Relaxed structures from a DFT study of these cases:
- an O vacancy near the interface of amorphous Al2O3 on bixbyite In2O3(001)
- an O vacancy with added F near the interface of amorphous Al2O3 on bixbyite In2O3(001)

They can include metastable forms and reference structures, such as a clean host or a free molecule. Learned potentials proposed many of the starting structures, and made any amorphous part.

A periodic cell (Al44FIn48O137, charge +1), relaxed in HSE06:
230
Lattice="10.1571 0 0 0 10.1571 0 0 0 26.5713" pbc="T T T"
O 9.608 3.244 0.002
O 6.445 4.004 0.172
O 1.972 4.486 0.29
O 3.888 9.505 0.372
In 2.702 7.8 0.968
In 7.886 2.706 1.125
In 0.104 4.958 1.112
In 0.229 9.858 1.084
In 7.631 7.774 1.159
In 5.313 0.59 1.253
In 2.727 2.783 1.268
In 5.384 5.448 1.297
O 9.33 1.259 2.109
O 6.331 9.109 2.14
O 1.216 6.442 2.152
O 4.207 4.058 2.253
O 4.027 6.81 2.345
O 1.73 9.188 2.423
O 8.75 4.144 2.493
O 6.82 6.364 2.543
O 9.093 8.683 2.484
O 3.685 1.35 2.566
O 6.514 1.747 2.637
O 1.385 3.644 2.701
In 7.841 0.142 3.331
In 2.67 5.259 3.326
In 9.99 2.686 3.694
In 0.498 7.774 3.654
In 5.537 7.785 3.677
In 4.934 2.694 3.774
In 2.68 0.169 4.003
In 7.81 5.241 4.073
O 1.364 1.714 4.846
O 6.457 3.7 4.837
O 9.125 6.823 4.81
O 4.023 8.744 4.77
O 8.759 1.289 4.877
O 3.674 4.154 4.922
O 1.745 6.374 4.888
O 6.806 9.21 4.861
O 6.335 6.457 5.244
O 1.269 9.125 5.215
O 4.113 1.353 5.288
O 9.22 4.05 5.269
In 0.169 0.511 6.223
In 2.7 2.723 6.228
In 7.79 2.714 6.231
In 5.233 4.919 6.241
In 0.174 5.604 6.223
In 2.686 7.794 6.217
In 7.771 7.798 6.207
In 5.244 9.985 6.208
O 6.351 1.382 7.189
O 1.284 4.069 7.215
O 4.109 6.456 7.205
O 9.198 9.139 7.179
O 1.73 1.304 7.592
O 9.13 1.743 7.641
O 6.806 4.141 7.565
O 8.748 6.384 7.555
O 6.425 8.774 7.623
O 3.658 9.221 7.553
O 4.035 3.683 7.683
O 1.353 6.834 7.654
In 7.766 0.189 8.387
In 2.696 5.261 8.431
In 4.877 7.812 8.736
In 9.965 7.806 8.748
In 0.508 2.725 8.752
In 5.58 2.724 8.769
In 2.699 0.192 9.101
In 7.778 5.271 9.081
O 6.422 6.85 9.831
O 6.805 1.302 9.943
O 4.03 1.755 9.95
O 9.126 3.691 9.856
O 1.343 8.789 9.886
O 8.733 9.244 9.926
O 1.723 4.149 9.993
O 3.649 6.399 9.966
O 6.365 4.094 10.304
O 9.201 6.463 10.324
O 4.11 9.172 10.324
O 1.264 1.391 10.356
In 7.734 7.824 11.243
In 5.218 0.548 11.309
In 2.675 2.711 11.344
In 7.785 2.75 11.259
In 0.152 4.905 11.285
In 5.25 5.632 11.27
In 2.693 7.84 11.28
In 0.134 10.028 11.273
O 4.141 4.053 12.21
O 1.254 6.45 12.317
O 6.305 9.167 12.29
O 9.205 1.422 12.38
O 6.433 1.826 12.623
O 8.75 4.16 12.595
O 6.789 6.431 12.578
O 9.103 8.809 12.602
O 4.035 6.913 12.684
O 1.675 9.204 12.66
O 3.598 1.321 12.847
O 1.381 3.68 12.791
In 7.744 0.177 13.383
In 2.765 5.306 13.38
In 0.407 7.766 13.745
In 4.907 2.696 13.825
In 9.979 2.754 13.922
In 5.514 7.832 13.914
In 7.896 5.404 14.067
In 2.532 0.081 14.262
O 8.894 7.073 14.777
F 6.581 3.743 14.923
O 4.043 4.424 14.87
O 4.144 9.088 14.978
O 7 9.149 15.031
O 1.022 1.378 15.076
O 5.711 1.333 15.243
O 9.262 4.213 15.234
O 2.058 6.237 15.202
O 6.192 6.273 15.231
O 8.686 0.921 15.257
O 1.104 8.841 15.47
Al 7.961 8.001 15.955
Al 10.134 0.092 16.1
Al 4.665 0.172 16.117
Al 7.139 0.786 16.143
Al 5.793 4.801 16.127
Al 2.978 4.895 16.247
O 3.259 1.148 16.323
O 1.54 3.821 16.318
Al 10.136 4.739 16.638
Al 1.558 7.294 16.619
Al 1.826 2.053 16.748
O 9.087 9.01 16.941
O 0.016 6.452 17.125
O 4.521 4.099 17.189
O 7.26 4.832 17.284
O 5.951 10.045 17.316
O 7.064 7.548 17.392
O 0.611 0.975 17.549
O 7.361 1.887 17.574
O 2.757 6.114 17.551
O 1.37 8.357 18.114
Al 7.852 3.427 18.235
O 9.619 3.842 18.151
O 2.322 2.784 18.444
Al 7.469 6.195 18.413
Al 9.756 8.072 18.385
O 4.201 8.511 18.55
Al 4.06 3.159 18.609
Al 5.886 8.257 18.576
Al 6.497 0.829 18.807
Al 0.709 0.6 19.3
O 4.918 1.739 19.338
Al 0.869 3.511 19.256
Al 2.817 5.798 19.258
Al 2.682 8.677 19.27
O 6.085 6.579 19.406
O 8.812 6.863 19.439
O 6.758 9.395 19.606
O 9.657 9.459 19.633
O 6.881 3.878 19.652
O 2.385 0.189 19.828
O 3.999 4.518 19.759
O 1.409 4.994 19.98
O 7.681 1.395 20.126
O 0.22 2.12 20.133
O 2.47 7.215 20.302
Al 5.955 5.378 20.705
Al 8.188 9.804 20.702
Al 3.93 0.967 20.804
Al 6.536 2.573 20.953
Al 8.579 6.773 21.266
Al 9.258 2.215 21.57
O 3.156 2.466 21.573
Al 3.833 4.243 21.581
O 4.506 6.115 21.565
O 5.548 1.224 21.734
O 7.383 5.623 21.738
Al 1.659 6.195 21.654
O 5.542 3.888 21.788
O 7.855 8.342 21.809
O 3.786 9.468 21.8
O 9.19 0.491 22.036
O 10.072 6.172 22.029
O 7.793 2.929 22.14
Al 4.034 7.668 22.238
O 0.14 3.369 22.465
O 2.383 4.688 22.468
Al 1.81 2.837 22.772
O 2.405 7.37 22.859
O 1.518 0.962 22.952
Al 7.009 4.22 23.131
Al 2.97 10.141 23.217
Al 0.035 0.079 23.426
Al 10.016 4.943 23.399
Al 6.948 8.319 23.39
Al 5.749 1.198 23.483
O 5.233 7.782 23.581
O 0.142 8.58 23.982
O 6.934 10.05 23.993
O 4.136 0.924 24.139
O 6.189 2.738 24.181
O 8.493 4.694 24.186
O 6.182 5.398 24.186
O 1.649 3.212 24.549
O 7.979 7.415 24.465
O 0.917 5.878 24.552
Al 1.784 7.711 24.561
O 2.525 9.356 24.677
O 9.523 1.08 24.789
Al 4.871 6.367 24.896
O 4.108 4.584 25.195
Al 2.341 4.899 25.212
Al 7.54 5.837 25.265
Al 7.957 0.381 25.389
Al 9.479 7.81 25.425
O 3.163 6.808 25.485
Al 0.498 2.294 25.572
Al 5.27 3.287 25.578
Al 3.251 0.492 25.761
O 6.053 6.718 26.31
O 0.91 8.091 26.348
O 8.646 9.181 26.333
O 4.232 2.029 26.444
O 1.616 1.208 26.525
O 6.973 1.183 26.539
O 8.825 6.367 26.56

A periodic cell (Al44FIn48O138, charge -1), relaxed in r2SCAN:
231
Lattice="10.1571 0 0 0 10.1571 0 0 0 26.5713" pbc="T T T"
O 6.608 4.042 0.072
O 2.016 4.67 0.315
O 3.848 9.41 0.26
In 2.628 7.721 0.917
In 0.079 4.925 1.022
In 0.194 9.799 1.041
In 7.894 2.651 1.093
In 2.693 2.792 1.106
In 5.253 5.376 1.142
In 7.555 7.714 1.141
In 5.238 0.532 1.194
O 9.297 1.198 2.093
O 6.254 9.069 2.123
O 4.186 3.984 2.206
O 1.123 6.403 2.171
O 3.954 6.752 2.293
O 1.694 9.135 2.409
O 3.63 1.311 2.494
O 8.741 4.103 2.464
O 6.717 6.279 2.489
O 9.027 8.63 2.473
O 6.479 1.708 2.591
O 1.37 3.561 2.626
In 7.787 0.097 3.3
In 2.61 5.203 3.261
In 9.964 2.647 3.649
In 0.447 7.745 3.643
In 5.471 7.712 3.629
In 4.89 2.646 3.716
In 2.638 0.139 3.95
In 7.761 5.197 4.014
O 3.979 8.699 4.739
O 1.325 1.685 4.825
O 6.415 3.651 4.809
O 9.073 6.783 4.796
O 6.76 9.164 4.839
O 8.716 1.247 4.856
O 3.628 4.119 4.882
O 1.715 6.324 4.877
O 9.187 4.011 5.241
O 6.292 6.416 5.218
O 1.228 9.094 5.205
O 4.074 1.313 5.251
In 0.131 0.483 6.205
In 2.666 2.692 6.2
In 7.757 2.68 6.205
In 5.194 4.877 6.209
In 0.136 5.568 6.202
In 2.652 7.757 6.194
In 7.728 7.76 6.188
In 5.208 9.947 6.179
O 6.314 1.347 7.169
O 1.251 4.039 7.201
O 4.086 6.425 7.192
O 9.16 9.108 7.168
O 6.783 4.116 7.548
O 8.716 6.354 7.548
O 3.624 9.193 7.533
O 1.7 1.274 7.575
O 9.097 1.722 7.635
O 1.321 6.808 7.645
O 6.393 8.738 7.614
O 4.005 3.65 7.66
In 7.734 0.158 8.388
In 2.67 5.239 8.423
In 4.847 7.788 8.739
In 9.936 7.784 8.748
In 0.484 2.699 8.752
In 5.562 2.703 8.761
In 2.67 0.167 9.093
In 7.753 5.248 9.081
O 6.407 6.835 9.84
O 6.786 1.288 9.933
O 4.006 1.742 9.927
O 9.11 3.672 9.867
O 1.317 8.761 9.883
O 8.712 9.219 9.932
O 1.703 4.133 9.982
O 3.622 6.386 9.964
O 6.356 4.073 10.302
O 9.182 6.44 10.329
O 4.082 9.161 10.31
O 1.245 1.37 10.352
In 5.187 0.545 11.32
In 2.669 2.695 11.343
In 7.783 2.725 11.273
In 0.134 4.893 11.302
In 5.246 5.625 11.283
In 2.675 7.833 11.298
In 7.724 7.802 11.283
In 0.113 10.003 11.301
O 4.126 4.059 12.171
O 6.28 9.152 12.229
O 1.229 6.447 12.344
O 9.18 1.389 12.373
O 6.416 1.837 12.62
O 6.799 6.383 12.619
O 9.098 8.777 12.646
O 8.752 4.136 12.652
O 4.026 6.898 12.689
O 1.685 9.213 12.661
O 3.615 1.335 12.847
O 1.356 3.669 12.759
In 7.675 0.156 13.423
In 2.724 5.295 13.396
In 4.925 2.782 13.842
In 0.418 7.765 13.821
In 9.987 2.758 13.937
In 5.508 7.771 13.942
In 7.885 5.34 14.171
In 2.546 0.109 14.288
O 3.851 4.308 14.825
O 8.936 7.009 14.893
O 6.985 8.985 14.872
O 4.158 9.099 15
O 1.069 1.469 15.114
O 6.726 3.612 15.068
O 8.683 1.162 15.19
O 5.8 1.292 15.172
O 2.131 6.341 15.248
O 6.114 6.18 15.279
O 9.367 4.198 15.372
O 1.111 8.967 15.441
Al 7.256 2.042 15.774
Al 8.011 8.113 15.941
Al 4.77 0.211 16.074
Al 10.149 0.227 16.116
O 3.343 1.227 16.306
Al 6.04 4.756 16.27
Al 3.097 4.988 16.3
O 1.637 3.936 16.447
Al 1.722 7.35 16.698
Al 1.915 2.153 16.787
Al 0.075 4.801 16.779
O 9.137 9.104 16.913
O 4.647 4.119 17.156
O 0.173 6.536 17.247
O 7.503 4.887 17.38
O 7.082 7.645 17.351
O 7.313 2.123 17.527
O 5.66 9.979 17.508
O 0.614 1.138 17.568
O 3.024 6.245 17.605
O 1.444 8.579 18.011
O 9.801 3.979 18.399
Al 7.507 6.322 18.393
Al 9.842 8.173 18.354
O 2.422 2.858 18.53
Al 8.028 3.484 18.454
Al 5.886 8.424 18.489
Al 4.151 3.255 18.61
Al 6.515 0.887 18.696
O 4.185 8.224 18.91
O 5.986 6.529 19.22
Al 0.739 0.739 19.321
O 4.993 1.838 19.35
Al 3.779 6.437 19.321
Al 2.593 8.787 19.33
O 8.801 6.993 19.436
Al 1.106 3.608 19.516
O 6.823 9.454 19.578
O 9.709 9.564 19.607
O 2.457 0.327 19.742
O 6.907 3.972 19.701
O 4.204 4.608 19.725
O 7.699 1.512 19.963
O 2.205 7.259 20.11
O 0.295 2.202 20.263
Al 5.91 5.336 20.613
O 1.831 4.739 20.664
Al 8.215 9.925 20.668
Al 3.978 1.024 20.776
Al 6.549 2.608 20.918
O 4.432 6.419 21.166
Al 8.517 6.867 21.251
Al 3.642 4.197 21.518
Al 1.56 6.342 21.455
O 3.096 2.419 21.557
O 5.602 1.246 21.703
O 7.267 5.762 21.7
O 3.801 9.5 21.727
Al 9.399 2.337 21.752
O 5.467 3.954 21.775
O 7.866 8.441 21.808
O 9.117 0.607 22.044
O 10.007 6.21 21.969
F 1.246 9.402 22.037
O 7.841 3.048 22.065
Al 4.02 7.752 22.229
O 0.273 3.489 22.641
O 2.419 7.205 22.77
Al 2.709 10.129 23.028
Al 1.959 2.897 23.066
Al 6.914 4.237 23.082
O 2.91 4.471 23.123
O 1.42 1.191 23.29
Al 0.058 10.119 23.301
Al 9.937 5.04 23.408
Al 6.93 8.295 23.368
Al 5.648 1.151 23.46
O 5.216 7.739 23.54
O 3.998 0.88 24.007
O 0.045 8.491 24.016
O 6.831 10.005 23.994
O 6.133 2.704 24.124
O 8.408 4.69 24.145
O 6.075 5.358 24.169
Al 1.712 7.627 24.446
O 0.86 5.883 24.543
O 7.909 7.338 24.451
O 2.48 9.249 24.519
O 9.445 0.966 24.757
O 1.699 3.188 24.831
Al 4.849 6.398 24.894
Al 2.431 4.878 25.133
Al 7.454 5.744 25.293
O 3.126 6.767 25.348
Al 7.9 0.313 25.359
Al 9.414 7.737 25.43
Al 0.458 2.136 25.508
Al 3.191 0.376 25.622
Al 5.343 3.237 25.6
O 4.231 4.625 25.649
O 6.031 6.754 26.288
O 8.558 9.11 26.331
O 4.238 1.958 26.372
O 0.857 8.053 26.36
O 1.589 1.072 26.487
O 6.919 1.165 26.494
O 8.78 6.3 26.548
O 9.632 3.138 26.552

A periodic cell (Al44FIn48O138, charge -1), relaxed in r2SCAN:
231
Lattice="10.1571 0 0 0 10.1571 0 0 0 26.5713" pbc="T T T"
O 8.782 6.32 0.002
O 6.569 4.069 0.068
O 3.867 9.475 0.28
O 2.025 4.669 0.394
In 2.656 7.79 0.938
In 0.201 9.845 1.03
In 7.915 2.682 1.058
In 0.072 4.953 1.063
In 7.571 7.754 1.143
In 5.271 0.579 1.194
In 2.694 2.787 1.157
In 5.29 5.418 1.187
O 9.31 1.235 2.083
O 6.266 9.1 2.127
O 4.2 4.018 2.208
O 1.135 6.438 2.18
O 3.971 6.789 2.31
O 1.701 9.185 2.412
O 3.652 1.336 2.511
O 8.735 4.119 2.462
O 6.745 6.318 2.503
O 9.04 8.669 2.477
O 6.499 1.745 2.587
O 1.375 3.585 2.666
In 7.797 0.127 3.299
In 2.621 5.233 3.268
In 5.49 7.748 3.643
In 0.453 7.778 3.647
In 4.908 2.673 3.724
In 9.966 2.663 3.66
In 2.653 0.162 3.966
In 7.773 5.218 4.026
O 3.989 8.722 4.748
O 1.334 1.698 4.833
O 6.429 3.672 4.814
O 9.084 6.803 4.797
O 6.773 9.188 4.844
O 8.726 1.264 4.858
O 3.642 4.138 4.884
O 1.723 6.346 4.881
O 9.194 4.029 5.244
O 6.301 6.435 5.223
O 1.24 9.109 5.21
O 4.089 1.335 5.258
In 0.142 0.495 6.213
In 2.675 2.708 6.204
In 7.766 2.694 6.213
In 5.204 4.894 6.216
In 0.148 5.584 6.204
In 2.662 7.771 6.201
In 7.739 7.776 6.193
In 5.217 9.963 6.189
O 6.326 1.359 7.174
O 1.257 4.049 7.2
O 4.093 6.437 7.194
O 9.171 9.118 7.171
O 6.789 4.125 7.549
O 8.723 6.362 7.548
O 3.634 9.203 7.537
O 1.712 1.283 7.579
O 9.107 1.729 7.635
O 1.33 6.817 7.648
O 6.402 8.749 7.618
O 4.014 3.66 7.662
In 7.745 0.164 8.394
In 2.676 5.245 8.426
In 4.857 7.794 8.744
In 0.495 2.703 8.755
In 5.567 2.706 8.765
In 9.943 7.787 8.754
In 2.675 0.168 9.098
In 7.763 5.25 9.083
O 6.414 6.833 9.837
O 6.79 1.286 9.935
O 4.013 1.738 9.925
O 9.114 3.669 9.862
O 1.326 8.76 9.888
O 8.72 9.218 9.934
O 1.711 4.131 9.98
O 3.629 6.386 9.962
O 6.365 4.07 10.299
O 9.191 6.438 10.328
O 4.088 9.158 10.314
O 1.249 1.367 10.355
In 5.193 0.539 11.326
In 2.678 2.687 11.344
In 7.786 2.718 11.274
In 0.139 4.885 11.301
In 5.249 5.616 11.28
In 2.682 7.827 11.302
In 7.731 7.798 11.283
In 0.121 9.997 11.308
O 4.136 4.045 12.165
O 6.287 9.142 12.232
O 1.234 6.438 12.342
O 9.18 1.377 12.374
O 6.422 1.826 12.626
O 8.754 4.125 12.638
O 6.804 6.373 12.61
O 9.105 8.769 12.648
O 4.032 6.884 12.686
O 1.69 9.2 12.668
O 3.623 1.315 12.843
O 1.357 3.655 12.751
In 7.677 0.139 13.433
In 2.73 5.281 13.387
In 0.421 7.75 13.823
In 9.993 2.735 13.926
In 4.926 2.754 13.854
In 5.521 7.751 13.94
In 7.883 5.322 14.157
In 2.567 0.08 14.296
O 3.821 4.262 14.811
O 8.935 6.992 14.879
O 6.995 8.962 14.883
O 4.172 9.056 14.997
O 1.071 1.434 15.098
O 6.723 3.586 15.072
O 8.689 1.139 15.197
O 5.811 1.249 15.178
O 2.144 6.315 15.249
O 9.357 4.177 15.338
O 6.114 6.154 15.266
O 1.123 8.932 15.457
Al 7.257 2.016 15.775
Al 8.024 8.088 15.954
Al 4.792 0.154 16.084
Al 10.155 0.195 16.113
O 3.356 1.182 16.266
Al 6.058 4.745 16.273
Al 3.08 4.952 16.29
O 1.621 3.894 16.424
Al 0.062 4.772 16.744
Al 1.705 7.312 16.704
Al 1.928 2.109 16.753
O 9.154 9.079 16.926
O 4.651 4.099 17.122
O 0.144 6.503 17.217
O 7.505 4.868 17.386
O 7.106 7.61 17.363
O 7.294 2.087 17.529
O 5.636 9.915 17.548
O 0.64 1.095 17.556
O 2.945 6.17 17.628
O 1.464 8.513 18.054
O 9.78 3.919 18.334
Al 8.015 3.449 18.445
Al 7.595 6.306 18.408
Al 9.863 8.155 18.381
O 2.452 2.796 18.476
Al 4.171 3.219 18.565
Al 5.895 8.336 18.556
Al 6.519 0.841 18.706
O 4.173 8.1 18.939
Al 0.769 0.709 19.31
O 6.152 6.575 19.324
O 5.007 1.822 19.35
Al 1.095 3.571 19.4
Al 3.587 6.344 19.366
Al 2.602 8.733 19.393
O 8.891 6.961 19.461
O 6.83 9.432 19.607
O 9.728 9.556 19.612
O 2.486 0.295 19.742
O 6.932 3.962 19.712
O 4.258 4.587 19.665
O 7.715 1.5 19.968
O 0.315 2.186 20.227
O 2.191 7.251 20.25
O 1.844 4.763 20.402
Al 5.955 5.36 20.625
Al 8.241 9.895 20.677
Al 3.993 1.006 20.776
Al 6.547 2.604 20.912
O 4.41 6.372 21.168
Al 8.604 6.825 21.28
Al 3.676 4.178 21.396
O 3.113 2.423 21.562
Al 1.704 6.149 21.622
O 5.609 1.25 21.703
Al 9.367 2.331 21.686
O 7.325 5.731 21.74
O 3.824 9.518 21.745
O 5.464 3.964 21.77
O 7.922 8.407 21.816
O 9.138 0.607 22.043
O 10.086 6.163 22.029
O 7.822 3.025 22.076
F 1.29 9.482 22.074
Al 4.03 7.758 22.214
O 0.216 3.484 22.594
O 2.641 4.684 22.757
O 2.462 7.277 22.853
Al 1.908 2.972 22.969
Al 2.739 0.014 23.058
Al 6.945 4.251 23.083
Al 0.085 0.01 23.319
O 1.449 1.26 23.352
Al 6.963 8.289 23.362
Al 5.685 1.162 23.458
Al 9.959 5.028 23.455
O 5.241 7.737 23.523
O 4.043 0.901 24.022
O 0.059 8.537 24.035
O 6.866 10.009 23.984
O 6.147 2.721 24.126
O 8.427 4.68 24.185
O 6.098 5.369 24.176
O 7.931 7.34 24.465
Al 1.73 7.706 24.478
O 0.843 5.945 24.617
O 2.481 9.324 24.567
O 1.705 3.341 24.738
O 9.467 1.008 24.767
Al 4.845 6.407 24.884
Al 2.367 4.986 25.266
Al 7.463 5.755 25.305
Al 7.927 0.331 25.351
Al 0.506 2.207 25.45
O 3.124 6.827 25.43
Al 9.437 7.745 25.434
O 4.165 4.649 25.487
Al 3.222 0.444 25.636
Al 5.313 3.292 25.561
O 6.02 6.762 26.293
O 8.571 9.127 26.328
O 4.249 2.016 26.381
O 0.866 8.106 26.387
O 1.626 1.169 26.472
O 6.949 1.178 26.492
O 9.67 3.186 26.532

A periodic cell (Al44FIn48O138, charge -1), relaxed in r2SCAN:
231
Lattice="10.1571 0 0 0 10.1571 0 0 0 26.5713" pbc="T T T"
O 6.428 4.001 0.184
O 1.927 4.534 0.279
O 3.848 9.47 0.366
In 2.639 7.765 0.936
In 7.85 2.69 1.114
In 0.043 4.976 1.054
In 7.567 7.763 1.128
In 0.182 9.835 1.053
In 2.658 2.789 1.233
In 5.26 0.576 1.252
In 5.306 5.441 1.255
O 9.287 1.244 2.096
O 1.16 6.44 2.137
O 6.28 9.1 2.138
O 4.158 4.039 2.233
O 3.971 6.799 2.335
O 1.687 9.171 2.41
O 8.716 4.141 2.473
O 6.763 6.345 2.522
O 9.043 8.662 2.463
O 3.63 1.344 2.552
O 6.475 1.738 2.632
O 1.341 3.634 2.688
In 7.801 0.123 3.321
In 2.622 5.248 3.309
In 0.454 7.769 3.644
In 9.948 2.676 3.679
In 5.494 7.762 3.666
In 4.888 2.685 3.759
In 2.638 0.155 3.988
In 7.768 5.23 4.051
O 1.325 1.705 4.832
O 6.422 3.682 4.821
O 9.084 6.814 4.797
O 3.982 8.729 4.756
O 8.719 1.272 4.867
O 3.634 4.147 4.907
O 1.708 6.363 4.877
O 6.769 9.192 4.855
O 6.299 6.443 5.235
O 1.229 9.112 5.209
O 4.078 1.337 5.278
O 9.185 4.037 5.255
In 0.136 0.499 6.223
In 2.667 2.708 6.223
In 7.759 2.7 6.23
In 5.203 4.901 6.238
In 0.139 5.59 6.22
In 2.655 7.78 6.216
In 7.737 7.782 6.21
In 5.211 9.97 6.209
O 6.323 1.365 7.18
O 1.254 4.052 7.193
O 4.086 6.446 7.192
O 9.169 9.12 7.173
O 8.718 6.366 7.548
O 3.628 9.207 7.542
O 1.707 1.28 7.58
O 9.104 1.728 7.636
O 6.786 4.133 7.55
O 1.322 6.821 7.645
O 6.397 8.755 7.623
O 4.011 3.665 7.669
In 7.743 0.168 8.407
In 2.673 5.249 8.432
In 0.495 2.702 8.761
In 5.561 2.71 8.777
In 4.856 7.798 8.758
In 9.94 7.792 8.767
In 2.673 0.168 9.111
In 7.761 5.256 9.093
O 9.109 3.671 9.834
O 6.416 6.84 9.842
O 6.782 1.286 9.941
O 4.014 1.728 9.92
O 1.327 8.761 9.885
O 8.719 9.222 9.936
O 1.711 4.126 9.965
O 3.63 6.39 9.956
O 6.361 4.072 10.29
O 9.186 6.446 10.327
O 4.093 9.159 10.318
O 1.252 1.367 10.357
In 5.194 0.54 11.348
In 2.696 2.684 11.342
In 7.782 2.713 11.266
In 0.14 4.885 11.287
In 5.249 5.614 11.285
In 2.689 7.827 11.306
In 7.727 7.809 11.3
In 0.122 9.999 11.318
O 4.143 4.035 12.141
O 6.292 9.148 12.249
O 1.246 6.433 12.315
O 9.166 1.371 12.362
O 6.428 1.83 12.644
O 8.734 4.126 12.571
O 6.796 6.374 12.614
O 1.369 3.655 12.716
O 4.043 6.886 12.682
O 9.107 8.779 12.653
O 1.701 9.199 12.659
O 3.659 1.323 12.849
In 2.739 5.263 13.371
In 7.665 0.148 13.473
In 0.431 7.734 13.803
In 10.007 2.722 13.878
In 4.977 2.753 13.903
In 5.527 7.717 13.97
In 7.898 5.315 14.13
In 2.599 0.076 14.282
O 3.989 4.374 14.758
O 8.936 7.008 14.844
O 6.98 8.952 14.907
O 1.067 1.39 15.007
O 4.188 9.046 15.01
O 9.478 4.292 15.141
O 8.702 1.126 15.212
O 5.862 1.254 15.248
O 6.822 3.567 15.152
O 2.177 6.333 15.2
O 6.215 6.146 15.321
O 1.161 8.894 15.446
Al 7.312 2.002 15.896
Al 0.001 0.162 16.041
Al 8.009 8.047 15.956
Al 4.806 0.146 16.103
O 3.369 1.195 16.211
O 1.746 3.876 16.178
Al 3.17 4.949 16.246
Al 6.165 4.727 16.352
Al 0.198 4.791 16.557
Al 1.719 7.348 16.631
Al 1.941 2.147 16.705
O 9.175 9.039 16.892
O 4.686 4.101 17.117
O 0.181 6.523 17.163
O 0.701 1.03 17.446
O 7.118 7.583 17.397
O 7.568 4.831 17.501
O 2.862 6.127 17.598
O 5.576 9.878 17.604
O 7.392 2.048 17.653
O 9.937 3.757 17.904
O 1.486 8.558 18.05
Al 9.875 8.065 18.334
O 2.418 2.845 18.402
Al 7.621 6.287 18.446
Al 4.154 3.193 18.544
Al 5.894 8.267 18.596
Al 6.519 0.818 18.739
Al 8.205 3.453 18.678
O 4.189 7.891 18.953
Al 0.925 0.412 19.06
O 4.972 1.788 19.379
Al 0.873 3.602 19.354
Al 3.319 6.141 19.381
Al 2.693 8.624 19.354
O 6.258 6.585 19.455
O 8.953 6.899 19.461
O 4.242 4.553 19.649
O 6.848 9.386 19.596
O 9.752 9.486 19.567
O 2.604 0.176 19.67
O 6.753 3.849 19.711
O 7.653 1.417 20.113
F 0.745 1.825 20.086
O 9.338 3.566 20.14
O 1.856 4.827 20.266
O 2.086 7.274 20.271
Al 5.905 5.266 20.593
Al 8.269 9.854 20.648
Al 3.907 0.992 20.755
Al 6.388 2.552 20.93
O 4.254 6.247 21.216
Al 8.544 6.736 21.255
Al 3.609 4.213 21.397
O 3.051 2.443 21.512
Al 9.1 2.449 21.505
Al 1.627 6.126 21.628
O 5.456 1.2 21.749
O 5.353 3.943 21.828
O 7.269 5.646 21.76
O 7.925 8.368 21.797
O 3.698 9.452 21.779
O 9.216 0.638 21.935
O 10.029 6.101 22.032
O 7.584 2.867 22.226
Al 3.965 7.687 22.203
O 0.108 3.313 22.601
O 2.451 4.649 22.716
Al 1.804 2.825 22.844
O 2.366 7.319 22.858
O 1.507 0.96 22.992
Al 6.851 4.236 23.105
Al 2.941 10.131 23.216
Al 10.128 0.127 23.349
Al 6.931 8.31 23.314
Al 9.926 4.927 23.41
Al 5.717 1.214 23.48
O 5.204 7.746 23.494
O 0.087 8.615 23.943
O 6.896 10.038 23.96
O 4.111 0.889 24.152
O 6.087 2.744 24.225
O 8.391 4.678 24.178
O 6.084 5.408 24.198
O 7.924 7.402 24.433
Al 1.724 7.702 24.522
O 1.685 3.131 24.64
O 0.821 5.863 24.579
O 2.498 9.322 24.67
O 9.463 1.065 24.771
Al 4.805 6.386 24.907
Al 2.304 4.865 25.153
Al 7.475 5.827 25.239
Al 7.904 0.364 25.364
O 4.088 4.611 25.374
Al 9.426 7.803 25.375
O 3.105 6.822 25.452
Al 0.449 2.243 25.561
Al 5.218 3.273 25.628
Al 3.208 0.458 25.753
O 6.001 6.757 26.304
O 0.844 8.079 26.322
O 8.586 9.161 26.307
O 1.559 1.155 26.535
O 6.923 1.162 26.529
O 4.177 2.001 26.458
O 8.763 6.354 26.536
O 9.573 3.219 26.556
